Relaxed structures from a DFT study of interstitial O at the asymmetric 53° grain boundary (12 -10 -2 3)/(-4 -6 10 13) in hcp Ru

They can include metastable forms and reference structures, such as a clean host or a free molecule. Learned potentials proposed many of the starting structures, and made any amorphous part.

The boundary with its guest (O2Ru286), relaxed in r2SCAN:
288
Lattice="11.129 0 -0.0076 1.6223 11.665 -0.0038 -4.0025 5.9819 30.381" pbc="T T T"
Ru 1.308 0.133 0.115
Ru 9.81 6.75 0.088
Ru 8.182 1.98 0.28
Ru 1.294 7.01 0.346
Ru 10.802 2.247 0.525
Ru 8.17 8.866 0.524
Ru 6.546 4.099 0.692
Ru 10.782 9.118 0.749
Ru 9.161 4.346 0.92
Ru 6.527 10.975 0.923
Ru 4.902 6.191 1.134
Ru 9.15 11.233 1.175
Ru 3.275 1.414 1.313
Ru 7.522 6.461 1.385
Ru 5.88 1.685 1.568
Ru 3.238 8.312 1.571
Ru 1.659 3.536 1.743
Ru 5.873 8.575 1.794
Ru 4.283 3.769 1.988
Ru 1.616 10.409 1.953
Ru 11.125 5.634 2.179
Ru 4.234 10.686 2.236
Ru 9.499 0.845 2.345
Ru 2.611 5.893 2.451
Ru 0.986 1.134 2.588
Ru 9.498 7.745 2.63
Ru 7.847 2.971 2.782
Ru 0.958 7.997 2.86
Ru 10.488 3.247 3.014
Ru 7.871 9.851 3.027
Ru 6.248 5.052 3.229
Ru 10.472 10.115 3.255
Ru 8.874 5.29 3.435
Ru 6.207 11.98 3.442
Ru 4.565 7.166 3.631
Ru 8.8 12.238 3.596
Ru 2.952 2.378 3.807
Ru 7.163 7.486 3.836
Ru 5.582 2.636 4.084
Ru 2.865 9.272 4.054
Ru 5.444 9.487 4.22
Ru 1.345 4.492 4.296
Ru 3.994 4.767 4.438
Ru 1.268 11.376 4.391
Ru 9.137 1.872 4.693
Ru 10.866 6.607 4.729
Ru 3.858 11.698 4.675
Ru 0.633 2.104 5.034
Ru 2.264 6.854 4.955
Ru 9.22 8.758 5.058
Ru 7.549 3.865 5.39
Ru 0.633 9.018 5.525
Ru 7.629 10.92 5.473
Ru 10.184 4.181 5.603
Ru 5.893 6.084 5.678
Ru 8.496 6.316 5.67
Ru 10.088 11.204 5.705
Ru 4.281 1.242 5.957
Ru 4.105 8.102 6.074
O 6.129 9.784 6.076
Ru 2.824 3.302 6.197
Ru 5.375 3.543 6.707
Ru 7.283 8.335 6.743
Ru 4.477 10.572 6.762
Ru 2.027 12.013 6.765
Ru 1.173 5.239 6.934
Ru 3.726 5.555 6.869
Ru 8.407 12.973 6.857
Ru 9.295 1.875 7.071
Ru 10.077 6.321 7.482
Ru 2.253 9.573 7.458
Ru 7.44 5.94 7.832
Ru 11.141 10.782 7.833
Ru 1.494 2.414 7.9
Ru 8.468 10.532 7.969
Ru 5.231 7.236 8.138
Ru -0.714 3.828 8.229
Ru 2.522 7.128 8.299
Ru 6.183 11.875 8.341
Ru 7.744 3.485 8.359
Ru 0.196 8.307 8.564
Ru 3.519 11.646 8.752
Ru 5.434 4.759 8.904
Ru 8.732 8.031 8.862
Ru 2.823 4.476 9.037
Ru 1.212 12.814 9.109
Ru 6.504 9.335 9.198
Ru 9.74 12.575 9.201
Ru 5.82 2.19 9.529
Ru 0.636 5.764 9.508
Ru 3.882 9.066 9.492
Ru 9.139 5.475 9.757
Ru 3.174 1.959 9.876
Ru 1.599 10.304 9.924
Ru 10.098 10.037 10.081
Ru 6.81 6.757 10.157
Ru 0.906 3.208 10.29
Ru 4.161 6.519 10.348
Ru 7.791 11.309 10.441
Ru 9.395 2.943 10.521
Ru 1.88 7.783 10.715
Ru 5.196 11.058 10.727
Ru 7.127 4.193 10.909
Ru 10.407 7.503 10.953
Ru 4.531 3.923 11.145
Ru 2.869 12.331 11.185
Ru 8.108 8.775 11.305
Ru 0.261 12.047 11.376
Ru 2.239 5.194 11.542
Ru 5.501 8.519 11.581
Ru 9.076 13.314 11.672
Ru -0.386 4.945 11.806
Ru 3.238 9.767 11.949
Ru 6.474 13.064 11.952
Ru 8.459 6.208 12.182
Ru 0.588 9.506 12.211
Ru 2.561 2.659 12.364
Ru 5.835 5.94 12.415
Ru 9.419 10.766 12.566
Ru 1.557 14.069 12.618
Ru 3.541 7.219 12.791
Ru 6.818 10.517 12.8
Ru 8.782 3.649 12.981
Ru 0.918 6.957 13.031
Ru 6.157 3.402 13.223
Ru 4.532 11.776 13.193
Ru 9.752 8.223 13.408
Ru 1.895 11.508 13.452
Ru 3.866 4.663 13.624
Ru 7.136 7.963 13.644
Ru -0.409 12.778 13.823
Ru 1.266 4.399 13.863
Ru 4.851 9.227 14.034
Ru 8.121 12.524 14.042
Ru -1.031 5.665 14.253
Ru 2.231 8.966 14.278
Ru 5.832 13.78 14.429
Ru 7.48 5.406 14.487
Ru -0.061 10.225 14.652
Ru 3.203 13.523 14.694
Ru 5.178 6.667 14.865
Ru 8.451 9.969 14.894
Ru -0.705 3.119 15.071
Ru 2.558 6.41 15.109
Ru 6.171 11.23 15.27
Ru 9.433 14.52 15.308
Ru 0.277 7.671 15.485
Ru 3.55 10.973 15.515
Ru 5.525 4.117 15.686
Ru 8.79 7.415 15.727
Ru 1.248 12.234 15.893
Ru 2.897 3.86 15.951
Ru 6.497 8.674 16.102
Ru 9.759 11.975 16.127
Ru 0.608 5.115 16.337
Ru 3.877 8.413 16.346
Ru 7.462 13.241 16.516
Ru 9.137 4.862 16.556
Ru 1.592 9.677 16.736
Ru 4.862 12.977 16.756
Ru 6.833 6.132 16.928
Ru -1.024 9.417 16.972
Ru 4.196 5.864 17.187
Ru 2.571 14.237 17.157
Ru 7.81 10.682 17.348
Ru -0.054 13.991 17.398
Ru 1.91 7.123 17.579
Ru 5.187 10.421 17.588
Ru 7.171 3.571 17.761
Ru -0.691 6.874 17.814
Ru 2.893 11.7 17.965
Ru 6.168 14.981 18.015
Ru 8.14 8.133 18.168
Ru 0.27 11.432 18.197
Ru 2.255 4.576 18.428
Ru 5.491 7.872 18.431
Ru 9.114 12.694 18.574
Ru -0.347 4.326 18.707
Ru 3.227 9.121 18.799
Ru 6.49 12.446 18.838
Ru 8.467 5.593 19.004
Ru 0.62 8.865 19.075
Ru 5.859 5.309 19.194
Ru 4.197 13.717 19.235
Ru -1.679 10.137 19.426
Ru 1.601 13.447 19.47
Ru 3.532 6.582 19.652
Ru 6.848 9.857 19.665
Ru 0.937 6.331 19.938
Ru -0.666 14.697 19.859
Ru 4.567 11.121 20.031
Ru 7.823 14.432 20.09
Ru 1.918 10.883 20.222
Ru -1.37 7.603 20.298
Ru 7.129 7.336 20.456
Ru 5.554 15.681 20.504
Ru -0.41 12.165 20.623
Ru 4.846 8.574 20.888
Ru 8.092 11.876 20.871
Ru 2.909 15.45 20.851
Ru -1.012 5.065 21.179
Ru 2.224 8.305 21.181
Ru 7.516 4.826 21.271
Ru 5.906 13.163 21.343
Ru -0.004 9.609 21.518
Ru 3.294 12.88 21.476
Ru 5.209 5.994 21.627
Ru 8.532 9.333 21.815
Ru 2.545 5.765 22.039
Ru 0.984 14.155 22.021
Ru 6.206 10.512 22.081
Ru 3.497 10.404 22.242
Ru 9.442 13.812 22.151
Ru 0.26 7.108 22.411
Ru -2.413 6.858 22.546
Ru 1.288 11.7 22.548
Ru 7.234 15.226 22.48
Ru 6.475 8.067 22.921
Ru -1.348 11.319 22.897
Ru -0.567 15.764 23.309
Ru 7.555 12.401 23.445
Ru 0.322 4.667 23.523
Ru 5.002 12.085 23.51
Ru 6.701 5.627 23.615
Ru 4.251 7.068 23.618
Ru 1.445 9.305 23.637
Ru 3.353 14.097 23.672
Ru 5.904 14.337 24.183
O 2.62 7.863 24.294
Ru 4.623 9.538 24.306
Ru 4.447 16.398 24.422
Ru -1.36 6.436 24.674
Ru 0.233 11.324 24.71
Ru 2.835 11.556 24.702
Ru -1.456 13.459 24.776
Ru 1.099 6.72 24.907
Ru 8.095 8.622 24.855
Ru 1.179 13.775 24.99
Ru -0.492 8.881 25.322
Ru 8.095 15.536 25.346
Ru 6.465 10.786 25.424
Ru 4.871 5.942 25.705
Ru -2.138 11.033 25.651
Ru -0.409 15.768 25.686
Ru 4.735 12.873 25.942
Ru 7.46 6.264 25.989
Ru 7.383 13.147 26.084
Ru 3.284 8.153 26.159
Ru 5.863 8.368 26.325
Ru 3.146 15.004 26.296
Ru 1.565 10.154 26.544
Ru 5.777 15.262 26.573
Ru 4.164 10.474 26.749
Ru -0.071 5.401 26.783
Ru 2.521 5.66 26.937
Ru -0.145 12.35 26.945
Ru -1.744 7.524 27.125
Ru 2.48 12.588 27.15
Ru 0.858 7.789 27.353
Ru -1.76 14.393 27.366
Ru 7.77 9.642 27.519
Ru 0.881 14.669 27.598
Ru -0.769 9.895 27.75
Ru 7.742 16.506 27.791
Ru 6.117 11.747 27.928
Ru -0.771 16.795 28.035
Ru 4.494 6.953 28.144
Ru -2.397 12.006 28.201
Ru 7.113 7.231 28.427
Ru 4.445 13.871 28.392
Ru 2.855 9.065 28.586
Ru 7.07 14.104 28.637
Ru 5.491 9.327 28.809
Ru 2.848 15.955 28.812
Ru 1.207 11.179 28.995
Ru 5.454 16.226 29.067
Ru -0.422 6.407 29.204
Ru 3.826 11.448 29.246
Ru 2.201 6.664 29.457
Ru -0.433 13.294 29.46
Ru -2.053 8.522 29.631
Ru 2.182 13.541 29.688
Ru 0.558 8.774 29.856
Ru -2.074 15.393 29.854
Ru 7.434 10.63 30.034
Ru 0.547 15.66 30.1
Ru -1.082 10.89 30.292
Ru 7.42 17.507 30.265
